Relaxed structures: I4/mcm CsN3(112) on P63/mmc GaS(0001)

2 cells of CsN3(112) on 10 of GaS(0001), with [11-1] along [1-100]; the film is strained by +1.9% and −2.6% in the plane and +1.2% along its normal. The learned potential PET-MAD placed the film on the substrate, for up to three pairs of terminations. DFT then relaxed up to 6 Å on each side of the interface, with the rest of the substrate held and the rest of the film rigid, and the same atoms of each slab alone.

The interface (24 Cs, 60 Ga, 72 N and 60 S atoms), relaxed in r2SCAN+rVV10:
216
Lattice="0 6.198 0 -17.892 0 0 0 0 51.84" pbc="T T F"
S -14.313 2.069 6.554
S -10.735 2.069 6.554
S -7.157 2.069 6.554
S -3.578 2.069 6.554
S 0 2.069 6.554
S -16.103 5.168 6.554
S -12.524 5.168 6.554
S -8.946 5.168 6.554
S -5.367 5.168 6.554
S -1.789 5.168 6.554
Ga -16.103 1.036 7.634
Ga -12.524 1.036 7.634
Ga -8.946 1.036 7.634
Ga -5.368 1.036 7.634
Ga -1.789 1.036 7.634
Ga -14.314 4.135 7.634
Ga -10.735 4.135 7.634
Ga -7.157 4.135 7.634
Ga -3.579 4.135 7.634
Ga 0 4.135 7.634
Ga -16.101 1.032 10.08
Ga -12.522 1.032 10.08
Ga -8.944 1.032 10.08
Ga -5.366 1.032 10.08
Ga -1.787 1.032 10.08
Ga -17.89 4.131 10.08
Ga -14.312 4.131 10.08
Ga -10.733 4.131 10.08
Ga -7.155 4.131 10.08
Ga -3.576 4.131 10.08
S -14.314 2.066 11.156
S -10.735 2.066 11.156
S -7.157 2.066 11.156
S -3.578 2.066 11.156
S 0 2.066 11.156
S -16.103 5.165 11.156
S -12.524 5.165 11.156
S -8.946 5.165 11.156
S -5.368 5.165 11.156
S -1.789 5.165 11.156
S -16.103 1.033 14.307
S -12.524 1.033 14.307
S -8.946 1.033 14.307
S -5.368 1.033 14.307
S -1.789 1.033 14.307
S -14.314 4.132 14.307
S -10.735 4.132 14.307
S -7.157 4.132 14.307
S -3.578 4.132 14.307
S 0 4.132 14.307
Ga -14.314 2.066 15.381
Ga -10.735 2.066 15.381
Ga -7.157 2.066 15.381
Ga -3.578 2.066 15.381
Ga 0 2.066 15.381
Ga -16.103 5.165 15.381
Ga -12.524 5.165 15.381
Ga -8.946 5.165 15.381
Ga -5.368 5.165 15.381
Ga -1.789 5.165 15.381
Ga -14.314 2.066 17.818
Ga -10.735 2.066 17.818
Ga -7.157 2.066 17.818
Ga -3.578 2.066 17.818
Ga 0 2.066 17.818
Ga -16.103 5.165 17.818
Ga -12.524 5.165 17.818
Ga -8.946 5.165 17.818
Ga -5.368 5.165 17.818
Ga -1.789 5.165 17.818
S -16.103 1.033 18.892
S -12.524 1.033 18.892
S -8.946 1.033 18.892
S -5.368 1.033 18.892
S -1.789 1.033 18.892
S -14.314 4.132 18.892
S -10.735 4.132 18.892
S -7.157 4.132 18.892
S -3.578 4.132 18.892
S 0 4.132 18.892
S -14.314 2.066 22.043
S -10.735 2.066 22.043
S -7.157 2.066 22.043
S -3.578 2.066 22.043
S 0 2.066 22.043
S -16.103 5.165 22.043
S -12.524 5.165 22.043
S -8.946 5.165 22.043
S -5.368 5.165 22.043
S -1.789 5.165 22.043
Ga -16.101 1.034 23.111
Ga -12.524 1.03 23.117
Ga -8.948 1.033 23.11
Ga -5.367 1.034 23.109
Ga -1.79 1.034 23.109
Ga -14.312 4.131 23.124
Ga -10.737 4.132 23.123
Ga -7.158 4.132 23.119
Ga -3.578 4.132 23.125
Ga 0.002 4.132 23.116
Ga -16.09 1.038 25.544
Ga -8.959 1.036 25.541
Ga -5.366 1.03 25.543
Ga -1.792 1.031 25.543
Ga -12.526 1.031 25.552
Ga -14.309 4.124 25.573
Ga -10.74 4.127 25.571
Ga -7.151 4.14 25.56
Ga -3.579 4.136 25.574
Ga -0.006 4.141 25.556
S -17.889 2.067 26.615
S -14.308 2.056 26.638
S -10.74 2.058 26.634
S -7.163 2.064 26.617
S -3.579 2.061 26.642
S -16.108 5.172 26.625
S -8.943 5.171 26.626
S -5.371 5.17 26.635
S -1.785 5.17 26.634
S -12.525 5.168 26.65
N -15.855 3.12 29.482
N -9.294 3.205 29.578
N -16.901 3.608 29.714
N -8.203 3.638 29.679
N -3.584 5.016 29.67
N -7.115 4.087 29.775
Cs -14.923 0.133 29.932
Cs -10.19 0.184 29.894
Cs -5.895 0.811 29.854
Cs -1.275 0.837 29.855
N -0.051 4.112 29.945
N -12.572 2.081 30.022
N -3.582 3.919 30.08
N -12.553 3.244 30.18
N -12.537 4.405 30.386
N -3.58 2.817 30.51
N -8.088 1.22 32.114
N -17.053 1.2 32.153
Cs -14.783 3.301 32.638
Cs -10.355 3.383 32.719
Cs -5.884 3.436 32.709
N -11.379 0.325 32.816
N -8.059 0.293 32.842
N -3.615 0.357 32.816
N -2.437 0.37 32.78
Cs -1.358 3.474 32.822
N -16.979 0.269 32.871
N -13.732 0.265 32.902
N -12.556 0.294 32.857
N -4.792 0.343 32.856
N -16.903 5.535 33.585
N -8.04 5.563 33.564
N -12.745 3.703 34.915
N -3.799 3.703 34.915
N -15.922 2.424 35.644
N -6.976 2.424 35.644
Cs -10.297 6.189 35.716
Cs -1.352 6.189 35.716
N -16.94 2.987 35.819
N -12.468 2.995 35.817
N -7.994 2.987 35.819
N -3.522 2.995 35.817
Cs -14.633 5.998 35.93
Cs -5.687 5.998 35.93
N -9.011 3.554 35.99
N -0.065 3.554 35.99
N -12.185 2.292 36.721
N -3.239 2.292 36.721
N -17.218 0.169 37.965
N -8.272 0.169 37.965
N -11.449 5.088 38.693
N -2.503 5.088 38.693
Cs -14.771 2.655 38.765
Cs -5.824 2.655 38.765
N -16.941 5.659 38.867
N -12.467 5.651 38.868
N -7.995 5.659 38.867
N -3.521 5.651 38.868
N -13.484 0.02 39.04
N -4.538 0.02 39.04
Cs -10.16 2.464 38.979
Cs -1.214 2.464 38.979
N -16.658 4.956 39.77
N -7.712 4.956 39.77
N -12.485 3.1 41.14
N -3.539 3.1 41.14
N -12.443 2.233 41.929
N -3.497 2.233 41.929
Cs -10.162 5.27 41.891
Cs -1.216 5.27 41.891
N -9.093 2.15 41.965
N -0.147 2.15 41.965
N -16.865 2.219 41.97
N -7.919 2.219 41.97
N -15.693 2.288 41.96
N -6.747 2.288 41.96
Cs -14.612 5.385 42.042
Cs -5.666 5.385 42.042
N -12.4 1.364 42.722
N -3.454 1.364 42.722
N -16.888 6.173 44.277
N -7.942 6.173 44.277
N -16.933 5.048 44.63
N -7.987 5.048 44.63
N -11.395 4.763 44.734
N -2.449 4.763 44.734
Cs -10.28 1.812 44.991
Cs -1.334 1.812 44.991
Cs -14.609 2.056 44.994
Cs -5.663 2.056 44.994
N -16.981 3.926 44.955
N -8.035 3.926 44.955
N -12.519 5.024 44.971
N -3.573 5.024 44.971
N -13.646 5.274 45.204
N -4.7 5.274 45.204

The strained slab of I4/mcm CsN3(112) alone (24 Cs and 72 N atoms), relaxed in r2SCAN+rVV10:
96
Lattice="0 6.198 0 -17.892 0 0 0 0 30.24" pbc="T T F"
N -16.023 2.917 7.199
N -9.237 3.03 7.274
N -3.589 5.144 7.398
N -8.259 3.634 7.523
Cs -10.2 0.083 7.646
Cs -5.944 0.919 7.594
Cs -1.238 0.939 7.628
N -16.914 3.583 7.58
Cs -14.954 0.03 7.712
N -3.587 4.051 7.819
N -7.289 4.261 7.777
N -12.597 1.976 7.893
N -12.572 3.143 8.008
N -17.796 4.266 7.97
N -12.55 4.311 8.17
N -3.584 2.95 8.253
N -17.066 1.188 9.95
N -8.09 1.199 9.874
N -2.444 0.406 10.544
Cs -14.81 3.282 10.466
Cs -10.34 3.357 10.529
Cs -5.891 3.455 10.546
N -12.553 0.246 10.632
N -11.375 0.269 10.592
N -8.065 0.296 10.632
N -4.801 0.362 10.582
N -3.624 0.385 10.56
N -13.728 0.227 10.678
N -16.989 0.273 10.689
Cs -1.372 3.507 10.676
N -16.912 5.556 11.424
N -8.051 5.591 11.386
N -12.761 3.758 12.755
N -3.815 3.758 12.755
N -15.938 2.479 13.484
N -6.992 2.479 13.484
Cs -10.314 0.046 13.556
Cs -1.368 0.046 13.556
N -16.956 3.042 13.659
N -12.484 3.05 13.657
N -8.01 3.042 13.659
N -3.538 3.05 13.657
N -9.027 3.61 13.83
N -0.081 3.61 13.83
Cs -14.649 6.054 13.77
Cs -5.703 6.054 13.77
N -12.201 2.347 14.561
N -3.256 2.347 14.561
N -17.234 0.224 15.804
N -8.288 0.224 15.804
N -11.465 5.143 16.533
N -2.519 5.143 16.533
Cs -14.787 2.71 16.605
Cs -5.841 2.71 16.605
N -16.957 5.714 16.707
N -12.483 5.706 16.708
N -8.011 5.714 16.707
N -3.537 5.706 16.708
Cs -10.176 2.52 16.819
Cs -1.23 2.52 16.819
N -13.5 0.076 16.879
N -4.554 0.076 16.879
N -16.674 5.011 17.61
N -7.729 5.011 17.61
N -12.501 3.155 18.98
N -3.555 3.155 18.98
Cs -10.178 5.325 19.73
Cs -1.232 5.325 19.73
N -9.109 2.205 19.805
N -0.163 2.205 19.805
N -16.881 2.275 19.81
N -15.709 2.343 19.8
N -12.459 2.288 19.769
N -7.935 2.275 19.81
N -6.763 2.343 19.8
N -3.513 2.288 19.769
Cs -14.628 5.44 19.882
Cs -5.683 5.44 19.882
N -12.416 1.419 20.562
N -3.47 1.419 20.562
N -16.904 0.03 22.117
N -7.958 0.03 22.117
N -16.949 5.104 22.47
N -8.003 5.104 22.47
N -11.411 4.819 22.574
N -2.465 4.819 22.574
Cs -10.296 1.868 22.831
Cs -1.35 1.868 22.831
Cs -14.625 2.111 22.834
Cs -5.679 2.111 22.834
N -16.997 3.981 22.795
N -8.051 3.981 22.795
N -12.536 5.079 22.811
N -3.59 5.079 22.811
N -13.662 5.329 23.044
N -4.716 5.329 23.044
